Relaxed structures: P63/mmc Mg(10-11) on Pm-3m FeRh(110)

4 cells of Mg(10-11) on 6 of FeRh(110), with [11-2-3] along [001]; the film is strained by +4.3% and −2.3% in the plane and −0.8% along its normal. The learned potential PET-MAD placed the film on the substrate, for up to three pairs of terminations. DFT then relaxed up to 6 Å on each side of the interface, with the rest of the substrate held and the rest of the film rigid, and the same atoms of each slab alone.

The interface (Fe36Mg40Rh36), relaxed in r2SCAN+rVV10:
112
Lattice="-5.9687 0 0 -2.9844 -12.6616 0 0 0 35.84" pbc="T T F"
Fe -5.969 -10.551 6.559
Fe -2.984 -10.551 6.559
Rh -7.461 -8.441 6.559
Rh -4.477 -8.441 6.559
Fe -5.969 -6.331 6.559
Fe -2.984 -6.331 6.559
Rh -4.477 -4.221 6.559
Rh -1.492 -4.221 6.559
Fe -5.969 -2.11 6.559
Fe -2.984 -2.11 6.559
Rh -4.477 0 6.559
Rh -1.492 0 6.559
Rh -7.461 -10.551 8.669
Rh -4.477 -10.551 8.669
Fe -5.969 -8.441 8.669
Fe -2.984 -8.441 8.669
Rh -4.477 -6.331 8.669
Rh -1.492 -6.331 8.669
Fe -5.969 -4.221 8.669
Fe -2.984 -4.221 8.669
Rh -4.477 -2.11 8.669
Rh -1.492 -2.11 8.669
Fe -2.984 0 8.669
Fe 0 0 8.669
Fe -5.969 -10.551 10.78
Fe -2.984 -10.551 10.78
Rh -7.461 -8.441 10.78
Rh -4.477 -8.441 10.78
Fe -5.969 -6.331 10.78
Fe -2.984 -6.331 10.78
Rh -4.477 -4.221 10.78
Rh -1.492 -4.221 10.78
Fe -5.969 -2.11 10.78
Fe -2.984 -2.11 10.78
Rh -4.477 0 10.78
Rh -1.492 0 10.78
Rh -7.463 -10.551 12.88
Rh -4.478 -10.554 12.879
Fe -5.968 -8.438 12.899
Fe -2.987 -8.438 12.9
Rh -4.476 -6.331 12.895
Rh -1.492 -6.33 12.891
Fe -5.968 -4.224 12.902
Fe -2.984 -4.224 12.901
Rh -4.476 -2.112 12.885
Rh -1.489 -2.111 12.882
Fe -2.984 0 12.895
Fe -0.001 -0.003 12.894
Fe -2.992 -10.551 15.002
Fe -5.971 -10.549 15
Rh -7.459 -8.441 14.976
Rh -4.48 -8.447 14.979
Fe -5.975 -6.332 15.044
Fe -2.977 -6.333 15.041
Rh -4.475 -4.226 14.979
Rh -1.491 -4.215 14.983
Fe -5.967 -2.112 15.017
Fe -2.974 -2.116 15.003
Rh -4.472 -0.002 14.977
Rh -1.496 0 14.988
Rh -7.473 -10.563 17.035
Rh -4.442 -2.113 17.038
Fe -5.974 -12.635 17.147
Rh -4.492 -10.531 17.058
Rh -4.475 -6.366 17.069
Rh -1.489 -6.303 17.099
Rh -1.495 -2.126 17.081
Fe -2.91 -8.456 17.163
Fe -5.979 -8.45 17.18
Fe -5.988 -4.208 17.177
Fe -3.024 -4.221 17.17
Fe -5.961 -0.035 17.158
Mg -3.094 -11.026 19.242
Mg -4.324 -8.083 19.348
Mg -4.626 -4.998 19.344
Mg -5.818 -1.962 19.273
Mg -6.102 -10.643 19.351
Mg -2.842 -1.594 19.376
Mg -7.291 -7.627 19.474
Mg -1.642 -4.486 19.471
Mg -4.639 -0.093 21.599
Mg -2.449 -9.566 21.74
Mg -3.152 -6.419 21.735
Mg -3.942 -3.279 21.733
Mg -4.638 -11.988 21.934
Mg -6.131 -5.637 22.044
Mg -5.447 -8.804 22.064
Mg -0.961 -2.477 22.071
Mg -6.791 -10.892 24.099
Mg -7.537 -7.727 24.099
Mg -2.315 -4.562 24.099
Mg -3.061 -1.396 24.099
Mg -3.785 -10.023 24.527
Mg -4.531 -6.857 24.527
Mg -5.277 -3.692 24.527
Mg -6.023 -0.526 24.527
Mg -5.191 -12.14 26.482
Mg -5.937 -8.974 26.482
Mg -6.683 -5.809 26.482
Mg -1.46 -2.644 26.482
Mg -8.16 -11.252 26.942
Mg -2.938 -8.086 26.942
Mg -3.684 -4.921 26.942
Mg -4.43 -1.756 26.942
Mg -4.35 -10.239 28.928
Mg -5.096 -7.074 28.928
Mg -5.842 -3.909 28.928
Mg -0.62 -0.743 28.928
Mg -6.558 -12.451 29.307
Mg -7.304 -9.286 29.307
Mg -2.082 -6.121 29.307
Mg -2.828 -2.955 29.307

The strained slab of P63/mmc Mg(10-11) alone (Mg40), relaxed in r2SCAN+rVV10:
40
Lattice="-5.9687 0 0 -2.9844 -12.6616 0 0 0 23.04" pbc="T T F"
Mg -3.271 -11.622 6.435
Mg -4.017 -8.457 6.435
Mg -4.763 -5.292 6.435
Mg -5.509 -2.126 6.435
Mg -6.225 -10.669 6.833
Mg -6.971 -7.503 6.833
Mg -1.748 -4.338 6.833
Mg -2.494 -1.173 6.833
Mg -2.411 -9.652 8.844
Mg -3.157 -6.487 8.844
Mg -3.903 -3.322 8.844
Mg -4.649 -0.156 8.844
Mg -4.631 -11.933 9.3
Mg -5.377 -8.767 9.3
Mg -6.123 -5.602 9.3
Mg -0.9 -2.436 9.3
Mg -6.789 -10.894 11.307
Mg -7.535 -7.729 11.307
Mg -2.313 -4.564 11.307
Mg -3.059 -1.398 11.307
Mg -3.783 -10.025 11.735
Mg -4.529 -6.859 11.735
Mg -5.275 -3.694 11.735
Mg -6.021 -0.528 11.735
Mg -5.189 -12.142 13.69
Mg -5.935 -8.976 13.69
Mg -6.681 -5.811 13.69
Mg -1.458 -2.646 13.69
Mg -8.158 -11.254 14.15
Mg -2.936 -8.088 14.15
Mg -3.682 -4.923 14.15
Mg -4.428 -1.758 14.15
Mg -4.348 -10.241 16.137
Mg -5.094 -7.076 16.137
Mg -5.84 -3.911 16.137
Mg -0.618 -0.745 16.137
Mg -6.556 -12.453 16.515
Mg -7.302 -9.288 16.515
Mg -2.079 -6.123 16.515
Mg -2.826 -2.957 16.515
